Relaxed surfaces of YNi2 (Fd-3m)

Miller indices refer to the conventional cell with roughly a = 7.1 Å. A slab's termination, or an adsorbate's site, needn't be the most stable one. Unless it was free, the lattice is the bulk crystal's, which may come from another functional.

A (110) slab with CO added as an adsorbate (1 C, 12 Ni, 1 O and 6 Y atoms), relaxed in r2SCAN with the first 11 atoms held:
20
Lattice="5.0361 0 0 0 7.1221 0 0 0 22.8541" pbc="T T F"
Ni 3.777 1.767 6.694
Y 1.259 1.103 7.375
Y 3.777 6.083 7.467
Ni 0.004 3.552 7.899
Ni 2.514 3.552 7.899
Ni 1.259 5.456 8.834
Ni 3.777 1.687 8.962
Y 1.259 2.565 10.177
Y 3.777 4.513 10.177
Ni 0.005 7.089 10.177
Ni 2.513 7.089 10.177
Ni 1.259 5.378 11.228
Ni 3.777 1.769 11.368
Ni 2.545 3.798 12.655
Ni 5.009 3.798 12.655
Y 3.777 6.36 12.937
C 1.259 5.109 13.055
Ni 3.777 2.013 13.615
O 1.259 6.296 13.742
Y 1.259 1.442 13.773

A (110) slab (12 Ni and 6 Y atoms), relaxed in r2SCAN with the first 11 atoms held:
18
Lattice="5.0361 0 0 0 7.1221 0 0 0 22.8541" pbc="T T F"
Ni 3.777 1.767 6.694
Y 1.259 1.103 7.375
Y 3.777 6.083 7.467
Ni 0.004 3.552 7.899
Ni 2.514 3.552 7.899
Ni 1.259 5.456 8.834
Ni 3.777 1.687 8.962
Y 1.259 2.565 10.177
Y 3.777 4.513 10.177
Ni 0.005 7.089 10.177
Ni 2.513 7.089 10.177
Ni 3.777 1.685 11.395
Ni 1.259 5.459 11.524
Ni 0.005 3.556 12.455
Ni 2.513 3.556 12.455
Y 3.777 6.093 12.88
Y 1.259 1.113 12.995
Ni 3.777 1.781 13.662
